Relaxed point defects in ZnGeGa2N4 (Pmn21)

Each is one defect in a periodic cell, named by the atoms that it adds and removes. Nearby atoms may have rearranged, and its site needn't be the most stable one. Unless it was free, the lattice is the bulk crystal's, which may come from another functional.

Ga in place of one N atom (Ga17Ge8N31Zn8, charge -2), loosely relaxed in r2SCAN:
64
Lattice="6.3952 5.4794 -5.1858 6.3952 -5.4794 -5.1858 -6.3952 5.4794 -5.1858" pbc="T T T"
N 6.394 4.672 -13.494
Ga 4.782 3.754 -12.932
Ga 8.005 3.753 -12.932
N 1.768 3.585 -11.139
N 6.393 1.103 -11.013
N 4.711 3.697 -10.999
N 8.076 3.697 -10.999
N 1.66 9.143 -11.005
N 3.205 0.844 -10.942
N 9.582 0.844 -10.942
N 3.157 6.312 -10.889
Ga 1.611 1.829 -10.355
Ga 4.769 1.862 -10.373
Ga 8.018 1.862 -10.374
Zn 6.394 4.594 -10.353
Ge 3.167 4.525 -10.344
Ga 1.568 7.305 -10.33
Zn -0.002 10.072 -10.331
Ga -0.003 4.57 -8.569
N 3.207 -0.967 -8.494
N 9.58 -0.966 -8.493
N 3.31 4.453 -8.485
N 6.393 -0.857 -8.369
N -1.598 1.706 -8.416
N 1.593 1.706 -8.415
N 4.871 1.843 -8.44
N 7.916 1.843 -8.44
N -1.551 7.465 -8.4
N 1.547 7.464 -8.401
N 6.393 4.643 -8.319
Ga 4.773 -1.856 -7.866
Ga 8.015 -1.855 -7.866
Ge 6.394 0.956 -7.857
Ge -0.003 0.979 -7.779
Ga 4.85 3.651 -7.753
Ga 7.936 3.651 -7.754
Zn -3.138 6.363 -7.79
Zn 3.134 6.363 -7.79
Zn 3.258 0.876 -7.729
Zn 9.528 0.877 -7.729
Ga -1.755 3.562 -7.695
Ga 1.75 3.562 -7.696
Ge -0.002 6.555 -7.739
N 4.624 -1.894 -5.953
N 6.393 1.1 -6.011
N 6.393 -4.464 -5.875
N -0.001 1.025 -5.901
N 4.731 3.664 -5.819
N 3.235 0.833 -5.703
N -1.76 3.594 -5.729
N 1.756 3.594 -5.729
Zn 6.395 -0.905 -5.566
Zn -0.002 4.583 -5.345
Ga 4.78 -3.65 -5.169
Ge 3.225 -0.954 -5.158
Ga -1.623 1.773 -5.154
Ga 1.62 1.774 -5.154
Ge -3.232 4.554 -5.162
Ge 3.228 4.555 -5.161
Ga 4.823 1.826 -5.144
N 3.081 -1.026 -3.299
N -1.514 1.779 -3.23
N 1.51 1.78 -3.23
Ge -0.002 0.93 -2.558

Ga in place of one N atom (Ga17Ge8N31Zn8, charge +3, atomic moments summing to 0.8 μB), loosely relaxed in r2SCAN:
64
Lattice="6.3952 5.4794 -5.1858 6.3952 -5.4794 -5.1858 -6.3952 5.4794 -5.1858" pbc="T T T"
N 6.393 4.638 -13.511
Ga 4.795 3.716 -12.935
Ga 7.991 3.716 -12.936
N 6.393 1.025 -11.065
N 1.697 3.641 -11.003
N 4.699 3.674 -11.002
N 8.087 3.674 -11.003
N 1.69 9.156 -11.017
N 3.204 0.862 -10.921
N 9.583 0.861 -10.921
N 3.185 6.335 -10.907
Ga 1.605 1.796 -10.374
Ga 4.774 1.85 -10.371
Ga 8.013 1.85 -10.371
Ge 3.202 4.559 -10.357
Zn 6.393 4.584 -10.368
Ga 1.612 7.342 -10.36
Zn -0.002 10.067 -10.354
Ga 0 4.395 -8.826
N 3.192 -0.988 -8.488
N 9.594 -0.988 -8.487
N 3.195 4.491 -8.477
N -1.537 1.743 -8.421
N 1.532 1.743 -8.421
N 4.86 1.874 -8.432
N 7.926 1.874 -8.432
N -1.546 7.383 -8.419
N 1.544 7.384 -8.419
N 6.393 4.666 -8.343
N 6.393 -0.825 -8.25
Ga 4.746 -1.86 -7.835
Ga 8.039 -1.86 -7.834
Ge 6.393 1.036 -7.833
Ga 4.844 3.694 -7.761
Ga 7.943 3.694 -7.761
Zn -3.175 6.398 -7.753
Zn 3.172 6.398 -7.753
Ge -0.003 0.91 -7.737
Zn 3.262 0.855 -7.748
Zn 9.524 0.856 -7.748
Ge -0.001 6.616 -7.745
Ga -1.946 3.387 -7.612
Ga 1.944 3.385 -7.61
Zn 6.392 -0.861 -5.974
N 6.393 -4.462 -5.879
N -0.002 1.02 -5.884
N 6.393 1.095 -5.931
N 4.693 -1.839 -5.819
N -1.698 3.641 -5.769
N 1.695 3.641 -5.768
N 4.702 3.676 -5.831
N 3.207 0.855 -5.721
Ga 4.785 -3.683 -5.188
Ge 3.189 -0.921 -5.172
Ga 4.78 1.862 -5.174
Ge -3.224 4.579 -5.162
Zn -0.002 4.591 -5.191
Ge 3.22 4.579 -5.16
Ga -1.6 1.779 -5.134
Ga 1.597 1.778 -5.133
N 3.195 -0.989 -3.291
N -1.519 1.806 -3.212
N 1.515 1.806 -3.211
Ge -0.002 0.948 -2.556

Ga in place of one N atom (Ga17Ge8N31Zn8, charge +1, atomic moments summing to 0.7 μB), loosely relaxed in r2SCAN:
64
Lattice="6.3952 5.4794 -5.1858 6.3952 -5.4794 -5.1858 -6.3952 5.4794 -5.1858" pbc="T T T"
N 6.393 4.647 -13.507
Ga 4.778 3.752 -12.942
Ga 8.01 3.755 -12.944
N 6.394 1.053 -11.067
N 1.711 3.625 -11.019
N 4.7 3.684 -11.004
N 8.084 3.684 -11.006
N 1.681 9.155 -11.016
N 3.212 0.856 -10.936
N 9.574 0.853 -10.936
N 3.172 6.328 -10.897
Ga 1.613 1.789 -10.357
Ga 4.781 1.854 -10.374
Ga 8.006 1.853 -10.374
Zn 6.393 4.589 -10.367
Ge 3.2 4.552 -10.341
Ga 1.607 7.343 -10.34
Zn -0.002 10.071 -10.345
Ga -0.001 4.538 -8.56
N 3.224 -0.981 -8.506
N 9.563 -0.984 -8.5
N 3.255 4.474 -8.475
N -1.585 1.672 -8.421
N 1.579 1.676 -8.419
N 4.875 1.86 -8.429
N 7.912 1.859 -8.429
N -1.564 7.453 -8.41
N 1.568 7.457 -8.411
N 6.393 -0.845 -8.265
N 6.393 4.655 -8.337
Ga 4.756 -1.868 -7.832
Ga 8.028 -1.866 -7.827
Ge -0.003 0.928 -7.76
Ge 6.394 0.996 -7.819
Ga 4.845 3.677 -7.759
Ga 7.941 3.677 -7.761
Zn -3.157 6.388 -7.773
Zn 3.157 6.388 -7.773
Ge 0.004 6.647 -7.783
Zn 3.273 0.856 -7.739
Zn 9.512 0.854 -7.737
Ga -1.851 3.426 -7.713
Ga 1.846 3.43 -7.703
N 6.394 -4.461 -5.886
N -0.001 1.02 -5.895
N 6.394 1.063 -5.917
N 4.672 -1.86 -5.844
Zn 6.386 -0.908 -5.812
N -1.705 3.628 -5.798
N 1.703 3.625 -5.79
N 4.711 3.675 -5.827
N 3.22 0.848 -5.712
Ga 4.778 -3.692 -5.174
Ge 3.19 -0.929 -5.158
Ga -1.605 1.788 -5.157
Ga 1.603 1.786 -5.153
Ga 4.786 1.862 -5.153
Ge -3.209 4.567 -5.179
Zn -0.001 4.597 -5.231
Ge 3.206 4.565 -5.174
N 3.136 -1.005 -3.292
N -1.515 1.797 -3.228
N 1.513 1.798 -3.224
Ge -0.001 0.939 -2.565

Ga in place of one N atom (Ga17Ge8N31Zn8, charge -1, atomic moments summing to 0.7 μB), loosely relaxed in r2SCAN:
64
Lattice="6.3952 5.4794 -5.1858 6.3952 -5.4794 -5.1858 -6.3952 5.4794 -5.1858" pbc="T T T"
N 6.393 4.669 -13.498
Ga 4.781 3.756 -12.94
Ga 8.005 3.756 -12.94
N 1.749 3.602 -11.093
N 6.394 1.082 -11.03
N 4.712 3.688 -11.005
N 8.075 3.688 -11.006
N 1.666 9.146 -11.006
N 3.21 0.848 -10.941
N 9.577 0.847 -10.941
N 3.163 6.318 -10.892
Ga 1.615 1.812 -10.353
Ga 4.777 1.856 -10.368
Ga 8.011 1.856 -10.368
Zn 6.394 4.594 -10.357
Ge 3.19 4.535 -10.342
Ga 1.584 7.319 -10.334
Zn -0.002 10.076 -10.334
N 3.216 -0.975 -8.499
N 9.571 -0.974 -8.497
N 3.323 4.464 -8.487
Ga -0.002 4.557 -8.526
N -1.598 1.695 -8.417
N 1.594 1.696 -8.416
N 4.879 1.844 -8.428
N 7.907 1.843 -8.428
N -1.558 7.464 -8.405
N 1.554 7.464 -8.405
N 6.393 -0.859 -8.338
N 6.393 4.65 -8.324
Ga 4.768 -1.861 -7.848
Ga 8.017 -1.86 -7.847
Ge -0.002 0.97 -7.773
Ge 6.393 0.955 -7.832
Ga 4.858 3.657 -7.753
Ga 7.928 3.657 -7.753
Zn -3.148 6.372 -7.788
Zn 3.143 6.371 -7.788
Ge -0.002 6.596 -7.751
Zn 3.262 0.869 -7.733
Zn 9.524 0.869 -7.732
Ga -1.802 3.535 -7.733
Ga 1.797 3.537 -7.731
N 6.393 1.059 -5.958
N 6.394 -4.459 -5.881
N 4.642 -1.879 -5.908
N -0.001 1.024 -5.899
N -1.741 3.608 -5.768
N 1.738 3.607 -5.766
N 4.726 3.668 -5.819
N 3.229 0.838 -5.707
Zn 6.392 -0.934 -5.629
Zn -0.001 4.584 -5.304
Ga 4.776 -3.668 -5.168
Ge 3.202 -0.945 -5.157
Ga -1.617 1.785 -5.161
Ga 1.614 1.785 -5.16
Ge -3.219 4.557 -5.17
Ge 3.216 4.557 -5.169
Ga 4.807 1.84 -5.147
N 3.068 -1.015 -3.301
N -1.514 1.789 -3.232
N 1.51 1.789 -3.232
Ge -0.002 0.935 -2.564

Ga in place of one Zn atom (Ga17Ge8N32Zn7, charge +1), relaxed in r2SCAN:
64
Lattice="6.3952 5.4794 -5.1858 6.3952 -5.4794 -5.1858 -6.3952 5.4794 -5.1858" pbc="T T T"
N 6.397 4.634 -13.517
Ga 4.802 3.661 -12.965
Ga 7.992 3.661 -12.965
N 6.397 1.002 -11.101
N 4.692 3.643 -11.019
N 8.103 3.644 -11.019
N 1.634 3.683 -10.998
N 1.684 9.124 -11.02
N 3.193 0.849 -10.927
N 9.602 0.849 -10.928
N 3.198 6.325 -10.93
Ga 1.601 1.806 -10.366
Ga 4.793 1.815 -10.371
Ga 8.002 1.815 -10.371
Ge 3.205 4.552 -10.361
Zn 6.397 4.576 -10.377
Ga 1.619 7.308 -10.366
Zn 0.002 10.06 -10.371
N 3.201 -1.012 -8.498
N 9.593 -1.011 -8.498
N 3.198 4.469 -8.495
N -1.507 1.829 -8.426
N 1.51 1.829 -8.427
N 4.889 1.826 -8.42
N 7.905 1.827 -8.421
N 0.002 4.638 -8.409
N -1.511 7.308 -8.426
N 1.514 7.308 -8.427
N 6.397 -0.848 -8.329
N 6.397 4.636 -8.339
Ga 4.801 -1.824 -7.798
Ga 7.993 -1.823 -7.798
Ge 0.001 0.936 -7.773
Zn 3.198 0.898 -7.784
Ge 6.397 0.935 -7.791
Zn 9.595 0.898 -7.784
Ga -1.605 3.649 -7.775
Ga 1.609 3.648 -7.776
Ga 4.807 3.66 -7.781
Ga 7.987 3.661 -7.781
Ge 0.002 6.433 -7.783
Zn 3.201 6.38 -7.781
N 6.397 -4.468 -5.907
N 6.397 0.945 -5.883
N 0.002 1.006 -5.902
N 4.764 -1.796 -5.812
N 4.715 3.645 -5.834
N -1.683 3.655 -5.838
N 1.687 3.656 -5.838
N 3.201 0.845 -5.744
Ga 4.799 -3.674 -5.18
Ge 3.193 -0.928 -5.174
Ga 6.397 -0.895 -5.202
Ga -1.597 1.821 -5.187
Ga 1.601 1.822 -5.187
Ga 4.78 1.829 -5.18
Ge -3.199 4.541 -5.187
Ge 3.203 4.542 -5.187
Zn 0.002 4.578 -5.191
N 3.201 -1.01 -3.309
N -1.511 1.83 -3.238
N 1.514 1.831 -3.238
Ge 0.002 0.939 -2.595
Zn 3.197 0.9 -2.595

Ge in place of one N atom (Ga16Ge9N31Zn8, charge +1, atomic moments summing to 1.5 μB), relaxed in r2SCAN:
64
Lattice="6.3952 5.4794 -5.1858 6.3952 -5.4794 -5.1858 -6.3952 5.4794 -5.1858" pbc="T T T"
N 6.306 4.567 -13.507
Ga 7.949 3.677 -12.968
Ga 4.72 3.634 -12.945
N 3.255 0.808 -11.062
N 6.383 1.036 -11.099
N 1.662 3.736 -11.134
N 4.656 3.646 -11.005
N 8.06 3.661 -11.03
N 1.657 9.148 -11.012
N 9.587 0.867 -10.932
N 3.155 6.353 -10.937
Ga 1.653 1.857 -10.769
Ga 4.77 1.818 -10.383
Ga 7.988 1.834 -10.383
Ge 3.16 4.575 -10.396
Ga 1.57 7.322 -10.367
Zn 6.361 4.527 -10.346
N 3.187 -1.042 -8.52
N 9.573 -0.978 -8.505
Ge 1.69 1.805 -8.475
N 3.208 4.567 -8.512
N 6.345 -0.812 -8.356
N -1.565 1.827 -8.417
N 4.916 1.849 -8.441
N 7.904 1.847 -8.44
N -1.556 7.328 -8.448
N 1.478 7.329 -8.429
N 6.374 4.616 -8.334
N -0.058 4.705 -8.348
Ga 7.951 -1.773 -7.878
Ga 4.803 -1.838 -7.766
Zn 9.546 0.916 -7.775
Ge 6.422 0.96 -7.778
Ga -1.614 3.657 -7.774
Ga 4.772 3.675 -7.782
Ga 7.966 3.663 -7.768
Ge -0.052 6.488 -7.778
Zn 3.177 6.463 -7.766
Ga 1.58 4.017 -7.668
Zn 3.536 0.697 -7.632
Ge -0.178 0.827 -7.641
N 6.371 -4.474 -5.969
N 6.372 1.028 -5.912
N 4.698 -1.823 -5.826
N -0.094 0.964 -5.786
N -1.702 3.647 -5.838
N 1.655 3.704 -5.779
N 4.683 3.667 -5.847
N 3.19 0.838 -5.691
Ga 4.802 -3.655 -5.182
Ge 3.174 -0.965 -5.168
Zn 6.384 -0.886 -5.202
Ga -1.672 1.84 -5.158
Ga 1.552 1.822 -5.221
Ga 4.787 1.855 -5.187
Ge -3.213 4.546 -5.217
Zn -0.066 4.62 -5.186
Ge 3.207 4.575 -5.171
Zn 6.374 4.607 -5.179
N 3.174 -1.041 -3.315
N 1.477 1.841 -3.26
N -1.547 1.847 -3.237
Ge -0.045 0.925 -2.652
Zn 3.184 0.871 -2.709

Ge in place of one N atom (Ga16Ge9N31Zn8, charge +3, atomic moments summing to 1.5 μB), loosely relaxed in r2SCAN:
64
Lattice="6.3952 5.4794 -5.1858 6.3952 -5.4794 -5.1858 -6.3952 5.4794 -5.1858" pbc="T T T"
N 6.393 4.639 -13.513
Ga 4.789 3.722 -12.943
Ga 7.995 3.724 -12.933
N 1.746 3.613 -11.072
N 6.393 1.033 -11.05
N 4.717 3.668 -11.01
N 8.087 3.671 -11.004
N 1.678 9.147 -11.009
N 3.203 0.85 -10.922
N 9.581 0.865 -10.933
N 3.18 6.327 -10.91
Ga 1.606 1.802 -10.396
Ga 4.765 1.847 -10.362
Ga 8.018 1.851 -10.357
Ge 3.208 4.546 -10.379
Zn 6.397 4.585 -10.369
Ga 1.604 7.33 -10.363
Zn -0.003 10.071 -10.356
Ge -0.017 4.454 -8.667
N 3.191 -0.983 -8.48
N 9.597 -0.987 -8.508
N 3.242 4.488 -8.497
N -1.556 1.742 -8.422
N 1.518 1.757 -8.436
N 4.862 1.861 -8.426
N 7.914 1.861 -8.424
N -1.551 7.372 -8.423
N 1.542 7.384 -8.418
N 6.397 -0.835 -8.276
N 6.397 4.668 -8.347
Ga 8.036 -1.857 -7.852
Ga 4.766 -1.845 -7.825
Ge 6.391 1.001 -7.825
Ga 4.867 3.684 -7.765
Ga 7.935 3.681 -7.754
Zn -3.193 6.389 -7.759
Zn 3.179 6.393 -7.765
Ge -0.02 0.918 -7.743
Zn 3.255 0.858 -7.748
Zn 9.523 0.861 -7.749
Ge -0.001 6.666 -7.71
Ga -1.915 3.439 -7.623
Ga 1.987 3.394 -7.645
N 6.389 -4.462 -5.885
N -0.011 1.02 -5.89
N 6.389 1.072 -5.929
N 4.692 -1.831 -5.815
Zn 6.435 -0.894 -5.833
N -1.716 3.632 -5.752
N 1.694 3.646 -5.802
N 4.705 3.671 -5.837
N 3.201 0.858 -5.727
Ga 4.783 -3.678 -5.187
Ge 3.182 -0.918 -5.164
Ga 4.78 1.855 -5.184
Ge -3.231 4.568 -5.157
Zn -0.015 4.583 -5.197
Ge 3.223 4.583 -5.177
Ga -1.612 1.781 -5.135
Ga 1.586 1.78 -5.149
N 3.151 -0.991 -3.29
N -1.522 1.815 -3.211
N 1.511 1.807 -3.231
Ge -0.004 0.952 -2.563

Ge in place of one N atom (Ga16Ge9N31Zn8, charge +5), loosely relaxed in r2SCAN:
64
Lattice="6.3952 5.4794 -5.1858 6.3952 -5.4794 -5.1858 -6.3952 5.4794 -5.1858" pbc="T T T"
N 6.396 4.744 -13.2
Ga 4.725 3.647 -13.042
Ga 8.065 3.646 -13.044
Ge 6.396 5.109 -11.262
N 6.395 1.019 -11.117
N 3.209 0.851 -10.986
N 9.581 0.851 -10.986
N 1.74 3.722 -11.048
N 4.836 3.783 -11.015
N 7.954 3.784 -11.016
N 3.214 6.361 -10.963
N 1.734 9.137 -10.937
Ga 1.704 1.921 -10.473
Ga 4.769 1.741 -10.435
Ga 8.021 1.743 -10.437
Ge 3.218 4.602 -10.356
Ga 1.588 7.298 -10.362
Zn 6.393 3.418 -9.529
N 3.221 -0.943 -8.496
N 9.569 -0.943 -8.496
Ge -0.002 1.036 -8.536
N -1.577 1.899 -8.499
N 1.574 1.9 -8.499
N 4.928 1.929 -8.484
N 7.859 1.93 -8.485
N 3.18 4.513 -8.502
N 6.395 -0.794 -8.356
N -0.001 4.67 -8.37
N -1.509 7.334 -8.431
N 1.508 7.333 -8.432
N 6.395 4.633 -8.027
Ga 4.819 -1.744 -7.784
Ga 7.971 -1.744 -7.783
Zn 3.21 0.947 -7.804
Zn 9.578 0.946 -7.806
Ge 6.394 0.966 -7.778
Ga -1.568 3.716 -7.802
Ga 1.567 3.717 -7.801
Ge 0 6.437 -7.802
Zn 3.186 6.401 -7.817
Ga 4.663 3.692 -7.658
Ga 8.125 3.692 -7.658
N 4.655 -1.757 -5.863
N 6.394 1.035 -5.92
N -1.656 3.654 -5.853
N 1.656 3.652 -5.852
N 6.395 -4.402 -5.786
N 3.18 0.881 -5.775
N 4.661 3.658 -5.752
Zn 6.395 4.541 -5.536
Ga 4.691 -3.559 -5.288
Ge 3.177 -0.879 -5.17
Zn 6.395 -0.873 -5.208
Ga 4.806 1.819 -5.176
Ge -3.158 4.57 -5.168
Zn 0.001 4.597 -5.188
Ge 3.158 4.57 -5.168
Ga -1.747 1.918 -5.096
Ga 1.743 1.916 -5.095
N 3.214 -0.966 -3.316
N -1.502 1.868 -3.207
N 1.5 1.868 -3.206
Zn 3.208 0.922 -2.631
Ge -0.001 0.982 -2.558

Ge in place of one N atom (Ga16Ge9N31Zn8, charge -1), loosely relaxed in r2SCAN:
64
Lattice="6.3952 5.4794 -5.1858 6.3952 -5.4794 -5.1858 -6.3952 5.4794 -5.1858" pbc="T T T"
N 6.393 4.661 -13.5
Ga 4.781 3.742 -12.937
Ga 8.005 3.741 -12.938
N 1.754 3.597 -11.117
N 6.393 1.09 -11.021
N 4.713 3.688 -11.003
N 8.075 3.688 -11.003
N 1.666 9.146 -11.009
N 3.207 0.845 -10.94
N 9.58 0.845 -10.941
N 3.163 6.315 -10.894
Ga 1.614 1.823 -10.363
Ga 4.77 1.858 -10.366
Ga 8.017 1.858 -10.366
Ge 3.178 4.529 -10.353
Zn 6.394 4.593 -10.358
Ga 1.577 7.314 -10.346
Zn -0.002 10.073 -10.34
N 3.206 -0.977 -8.495
N 9.58 -0.977 -8.495
N 3.292 4.459 -8.488
Ge -0.002 4.559 -8.543
N 6.393 -0.852 -8.363
N -1.584 1.72 -8.42
N 1.58 1.72 -8.419
N 4.873 1.845 -8.433
N 7.914 1.845 -8.434
N -1.549 7.441 -8.407
N 1.544 7.44 -8.408
N 6.393 4.648 -8.325
Ga 4.776 -1.852 -7.852
Ga 8.01 -1.851 -7.852
Ge -0.002 0.962 -7.776
Ge 6.394 0.958 -7.843
Ga 4.848 3.659 -7.759
Ga 7.939 3.659 -7.76
Zn -3.158 6.372 -7.787
Zn 3.153 6.371 -7.788
Zn 3.252 0.871 -7.739
Zn 9.534 0.872 -7.738
Ga -1.791 3.533 -7.689
Ga 1.787 3.533 -7.689
Ge -0.002 6.599 -7.725
N 6.393 1.084 -5.99
N 6.393 -4.462 -5.878
N 4.638 -1.882 -5.932
N -0.001 1.024 -5.902
N 4.726 3.667 -5.823
N 3.229 0.836 -5.708
N -1.748 3.603 -5.746
N 1.745 3.603 -5.746
Zn 6.394 -0.907 -5.57
Zn -0.002 4.583 -5.302
Ga 4.778 -3.656 -5.178
Ge 3.214 -0.951 -5.167
Ga -1.619 1.778 -5.155
Ga 1.616 1.778 -5.154
Ga 4.814 1.835 -5.16
Ge -3.227 4.556 -5.163
Ge 3.223 4.556 -5.163
N 3.099 -1.02 -3.302
N -1.513 1.789 -3.23
N 1.508 1.79 -3.23
Ge -0.002 0.935 -2.561

Ge in place of one N atom (Ga16Ge9N31Zn8, charge +2, atomic moments summing to 0.7 μB), loosely relaxed in r2SCAN:
64
Lattice="6.3952 5.4794 -5.1858 6.3952 -5.4794 -5.1858 -6.3952 5.4794 -5.1858" pbc="T T T"
N 6.295 4.542 -13.508
Ga 7.937 3.662 -12.966
Ga 4.709 3.611 -12.944
N 3.267 0.806 -11.068
N 6.387 1.032 -11.104
N 1.659 3.733 -11.12
N 4.656 3.645 -11.008
N 8.053 3.659 -11.032
N 1.656 9.148 -11.013
N 9.592 0.869 -10.923
N 3.155 6.353 -10.947
Ga 1.673 1.845 -10.829
Ga 4.778 1.821 -10.398
Ga 7.988 1.832 -10.389
Ge 3.164 4.577 -10.397
Ga 1.569 7.321 -10.374
Zn 6.358 4.517 -10.338
N 3.153 -0.99 -8.519
N 9.573 -0.974 -8.494
Ge 1.641 1.794 -8.514
N 3.22 4.573 -8.513
N -1.553 7.304 -8.453
N 6.334 -0.804 -8.356
N -1.508 1.832 -8.421
N 4.881 1.858 -8.445
N 7.898 1.854 -8.443
N 1.484 7.324 -8.435
N 6.377 4.624 -8.332
N -0.026 4.673 -8.345
Ga 7.943 -1.76 -7.874
Ga 4.796 -1.829 -7.764
Zn 9.554 0.92 -7.781
Ge 6.42 0.963 -7.776
Ga -1.602 3.661 -7.767
Ga 4.779 3.693 -7.775
Ga 7.969 3.673 -7.767
Ge -0.04 6.474 -7.784
Zn 3.176 6.466 -7.758
Zn 3.578 0.687 -7.609
Ge -0.182 0.772 -7.606
Ga 1.623 4.026 -7.639
N 6.375 -4.473 -5.964
N 6.365 1.029 -5.914
N 4.693 -1.814 -5.829
N -0.097 0.961 -5.768
N -1.705 3.648 -5.832
N 1.657 3.709 -5.764
N 4.681 3.669 -5.844
N 3.166 0.849 -5.714
Ga 4.805 -3.65 -5.193
Ge 3.163 -0.969 -5.173
Zn 6.38 -0.883 -5.204
Ga -1.681 1.841 -5.157
Ga 1.538 1.835 -5.202
Ga 4.786 1.862 -5.187
Ge -3.218 4.547 -5.228
Zn -0.068 4.623 -5.185
Ge 3.212 4.579 -5.158
Zn 6.373 4.603 -5.181
N 3.184 -1.044 -3.32
N 1.476 1.848 -3.246
N -1.558 1.86 -3.235
Ge -0.052 0.931 -2.653
Zn 3.186 0.864 -2.717

Ge in place of one N atom (Ga16Ge9N31Zn8, charge +4, atomic moments summing to 0.7 μB), loosely relaxed in r2SCAN:
64
Lattice="6.3952 5.4794 -5.1858 6.3952 -5.4794 -5.1858 -6.3952 5.4794 -5.1858" pbc="T T T"
N 6.395 4.777 -13.114
Ga 4.743 3.673 -13.032
Ga 8.047 3.673 -13.033
N 6.395 1.035 -11.113
N 1.717 3.695 -11.052
Ge 6.395 5.03 -11.114
N 3.163 0.844 -10.988
N 9.627 0.844 -10.989
N 4.767 3.701 -11.019
N 8.023 3.7 -11.02
N 3.208 6.344 -10.983
N 1.712 9.137 -10.94
Ga 4.724 1.735 -10.458
Ga 8.066 1.735 -10.458
Ga 1.612 1.877 -10.448
Ge 3.2 4.576 -10.371
Ga 1.591 7.299 -10.367
Zn 6.394 3.289 -9.505
N 3.22 -0.943 -8.5
N 9.57 -0.943 -8.5
N -1.577 1.934 -8.508
N 1.575 1.934 -8.507
N 4.933 1.922 -8.488
N 7.857 1.922 -8.488
N 3.196 4.537 -8.512
N 6.395 -0.804 -8.364
N -0.001 4.691 -8.373
N -1.511 7.349 -8.435
N 1.51 7.348 -8.436
N 6.395 4.617 -8.083
Ge -0.001 1.192 -7.966
Ga 4.816 -1.766 -7.795
Ga 7.974 -1.766 -7.794
Ge 6.395 0.95 -7.776
Zn 3.204 0.956 -7.826
Zn 9.585 0.956 -7.827
Ga -1.589 3.753 -7.816
Ga 1.588 3.753 -7.816
Zn 3.207 6.425 -7.827
Ge 0 6.457 -7.802
Ga 4.678 3.706 -7.663
Ga 8.111 3.706 -7.663
N 6.395 -4.407 -5.929
N 4.678 -1.784 -5.867
N 6.394 1.028 -5.919
N -1.673 3.683 -5.87
N 1.672 3.682 -5.869
N 3.186 0.864 -5.797
N 4.682 3.658 -5.754
Zn 6.394 4.614 -5.479
Ga 4.782 -3.602 -5.263
Ge 3.194 -0.904 -5.185
Zn 6.395 -0.883 -5.215
Ga 4.803 1.82 -5.181
Ga -1.724 1.916 -5.168
Ga 1.724 1.916 -5.167
Ge -3.179 4.569 -5.172
Zn 0 4.603 -5.2
Ge 3.178 4.57 -5.171
N 3.198 -0.942 -3.326
N -1.5 1.871 -3.279
N 1.499 1.871 -3.278
Zn 3.187 0.946 -2.64
Ge 0 0.978 -2.626

Ge in place of one Zn atom (Ga16Ge9N32Zn7, charge +2), relaxed in r2SCAN:
64
Lattice="6.3952 5.4794 -5.1858 6.3952 -5.4794 -5.1858 -6.3952 5.4794 -5.1858" pbc="T T T"
N 6.397 4.631 -13.513
Ga 4.798 3.665 -12.965
Ga 7.996 3.665 -12.965
N 6.397 1 -11.11
N 4.673 3.638 -11.02
N 8.123 3.639 -11.02
N 1.584 3.713 -10.979
N 1.68 9.12 -11.021
N 3.186 0.855 -10.926
N 9.609 0.855 -10.927
N 3.2 6.329 -10.932
Ga 1.59 1.785 -10.355
Ga 4.789 1.812 -10.37
Ga 8.006 1.812 -10.371
Zn 6.397 4.574 -10.378
Ga 1.638 7.317 -10.359
Zn 0.001 10.057 -10.366
Ge 3.215 4.569 -10.347
N 3.204 -1.011 -8.498
N 9.589 -1.012 -8.498
N 3.199 4.47 -8.491
N 0.002 4.641 -8.466
N -1.504 1.825 -8.424
N 1.508 1.826 -8.424
N 4.891 1.824 -8.414
N 7.904 1.824 -8.416
N -1.515 7.309 -8.427
N 1.519 7.31 -8.428
N 6.396 -0.852 -8.334
N 6.397 4.636 -8.343
Ga 4.804 -1.825 -7.821
Ga 7.989 -1.824 -7.82
Ge 0.002 0.931 -7.765
Zn 3.198 0.896 -7.785
Ge 6.398 0.927 -7.814
Zn 9.595 0.896 -7.785
Ga -1.625 3.633 -7.774
Ga 1.628 3.633 -7.773
Ga 4.813 3.661 -7.782
Ga 7.981 3.661 -7.782
Zn -3.2 6.382 -7.776
Zn 3.203 6.381 -7.776
Ge 0.003 6.458 -7.787
N 6.397 -4.472 -5.91
N 6.397 0.892 -5.866
N 0.002 1.003 -5.898
N 4.813 -1.769 -5.795
N 4.719 3.639 -5.835
N -1.681 3.661 -5.844
N 1.685 3.661 -5.843
N 3.199 0.85 -5.746
Ga 4.809 -3.695 -5.17
Ge 3.184 -0.91 -5.161
Ge 6.395 -0.89 -5.2
Ga -1.592 1.824 -5.186
Ga 1.596 1.825 -5.185
Ga 4.762 1.836 -5.172
Ge -3.201 4.543 -5.19
Ge 3.206 4.543 -5.189
Zn 0.002 4.579 -5.197
N 3.199 -1.008 -3.305
N -1.512 1.83 -3.235
N 1.515 1.832 -3.234
Ge 0.002 0.936 -2.597
